Relaxed crystal structures

ZnCr5Se8 (F-43m), relaxed in r2SCAN:
{"group": "F-43m", "cell": {"a": 10.574}, "sites": [["Zn", "4a", 0, 0, 0], ["Cr", "4c", 0.25, 0.25, 0.25], ["Cr", "16e", 0.625, 0.625, 0.625], ["Se", "16e", 0.3848, 0.3848, 0.3848], ["Se", "16e", 0.8657, 0.8657, 0.8657]]}

ZnCr5S6 (P-31m), relaxed in r2SCAN:
{"group": "P-31m", "cell": {"a": 6.148, "c": 5.921}, "sites": [["Zn", "1a", 0, 0, 0], ["Cr", "2c", "1/3", "2/3", 0], ["Cr", "1b", 0, 0, 0.5], ["Cr", "2d", "1/3", "2/3", 0.5], ["S", "6k", 0.3385, 0, 0.2469]]}

ZnCr3O4 (Cm), relaxed in r2SCAN:
{"group": "Cm", "cell": {"a": 5.294, "b": 3.054, "c": 11.514, "beta": 91.73}, "sites": [["Zn", "2a", 0, 0, 0], ["Cr", "2a", 0.0457, 0, 0.4948], ["Cr", "2a", 0.3166, 0, 0.2426], ["Cr", "2a", 0.3317, 0, 0.7466], ["O", "2a", 0.0008, 0, 0.831], ["O", "2a", 0.3384, 0, 0.0704], ["O", "2a", 0.3861, 0, 0.5779], ["O", "2a", 0.9792, 0, 0.3244]]}

Zn2Cr7Se3S6 (P-31m), relaxed in r2SCAN:
{"group": "P-31m", "cell": {"a": 6.288, "c": 8.965}, "sites": [["Cr", "1a", 0, 0, 0], ["Zn", "2c", "1/3", "2/3", 0], ["S", "6k", 0.3334, 0, 0.1619], ["Cr", "6k", 0.6674, 0, 0.321], ["Se", "1b", 0, 0, 0.5], ["Se", "2d", "1/3", "2/3", 0.5]]}

Zn2Cr7SbSe2S6 (P-31m), relaxed in r2SCAN:
{"group": "P-31m", "cell": {"a": 6.347, "c": 9.053}, "sites": [["Cr", "1a", 0, 0, 0], ["Zn", "2c", "1/3", "2/3", 0], ["S", "6k", 0.3295, 0, 0.1601], ["Cr", "6k", 0.6614, 0, 0.3182], ["Sb", "1b", 0, 0, 0.5], ["Se", "2d", "1/3", "2/3", 0.5]]}

Zn2Cr7Se3S6 (P-31m), relaxed in r2SCAN+U:
{"group": "P-31m", "cell": {"a": 6.342, "c": 8.999}, "sites": [["Cr", "1a", 0, 0, 0], ["Zn", "2c", "1/3", "2/3", 0], ["S", "6k", 0.334, 0, 0.1613], ["Cr", "6k", 0.6669, 0, 0.3212], ["Se", "1b", 0, 0, 0.5], ["Se", "2d", "1/3", "2/3", 0.5]]}

ZnCr4Se3S (P-31m), relaxed in r2SCAN:
{"group": "P-31m", "cell": {"a": 6.489, "c": 8.937}, "sites": [["Zn", "1a", 0, 0, 0], ["Cr", "2c", "1/3", "2/3", 0], ["Se", "6k", 0.3262, 0, 0.1727], ["Cr", "6k", 0.654, 0, 0.3459], ["Zn", "1b", 0, 0, 0.5], ["S", "2d", "1/3", "2/3", 0.5]]}

ZnCr4AsS4 (P3m1), relaxed in r2SCAN:
{"group": "P3m1", "cell": {"a": 3.616, "c": 15.064}, "sites": [["S", "1a", 0, 0, 0], ["Cr", "1c", "2/3", "1/3", 0.0817], ["S", "1b", "1/3", "2/3", 0.1776], ["Cr", "1a", 0, 0, 0.2763], ["S", "1c", "2/3", "1/3", 0.372], ["Cr", "1b", "1/3", "2/3", 0.467], ["S", "1a", 0, 0, 0.5631], ["Cr", "1c", "2/3", "1/3", 0.6588], ["As", "1b", "1/3", "2/3", 0.7612], ["Zn", "1a", 0, 0, 0.8487]]}

Zn2Mn3Cr4SbS8 (P31m), relaxed in r2SCAN:
{"group": "P31m", "cell": {"a": 6.315, "c": 8.998}, "sites": [["Cr", "1a", 0, 0, 0], ["Zn", "2b", "1/3", "2/3", 0.0153], ["S", "3c", 0.3257, 0, 0.179], ["Cr", "3c", 0.6514, 0, 0.336], ["Sb", "1a", 0, 0, 0.5111], ["S", "2b", "1/3", "2/3", 0.4975], ["Mn", "3c", 0.3469, 0, 0.69], ["S", "3c", 0.6609, 0, 0.8519]]}

Zn2Mn3Cr3VSbS8 (P31m), relaxed in r2SCAN:
{"group": "P31m", "cell": {"a": 6.336, "c": 8.94}, "sites": [["V", "1a", 0, 0, 0.0265], ["Zn", "2b", "1/3", "2/3", 0.0153], ["S", "3c", 0.3314, 0, 0.179], ["Cr", "3c", 0.6536, 0, 0.3357], ["Sb", "1a", 0, 0, 0.5088], ["S", "2b", "1/3", "2/3", 0.5077], ["Mn", "3c", 0.3511, 0, 0.6894], ["S", "3c", 0.6711, 0, 0.8559]]}

Zn2Mn3Cr4SbSe3S5 (P31m), relaxed in r2SCAN:
{"group": "P31m", "cell": {"a": 6.444, "c": 9.121}, "sites": [["Cr", "1a", 0, 0, 0], ["Zn", "2b", "1/3", "2/3", -0.0017], ["S", "3c", 0.3285, 0, 0.1574], ["Cr", "3c", 0.6531, 0, 0.3119], ["Sb", "1a", 0, 0, 0.4831], ["S", "2b", "1/3", "2/3", 0.4748], ["Mn", "3c", 0.3517, 0, 0.6506], ["Se", "3c", 0.6675, 0, 0.828]]}

Zn2Mn3Cr4GeSe3S5 (P31m), relaxed in r2SCAN:
{"group": "P31m", "cell": {"a": 6.363, "c": 9.011}, "sites": [["Cr", "1a", 0, 0, 0], ["Zn", "2b", "1/3", "2/3", 1.0034], ["S", "3c", 0.3243, 0, 0.1616], ["Cr", "3c", 0.6689, 0, 0.3233], ["Ge", "1a", 0, 0, 0.4845], ["S", "2b", "1/3", "2/3", 0.4782], ["Mn", "3c", 0.3315, 0, 0.6462], ["Se", "3c", 0.6659, 0, 0.8292]]}
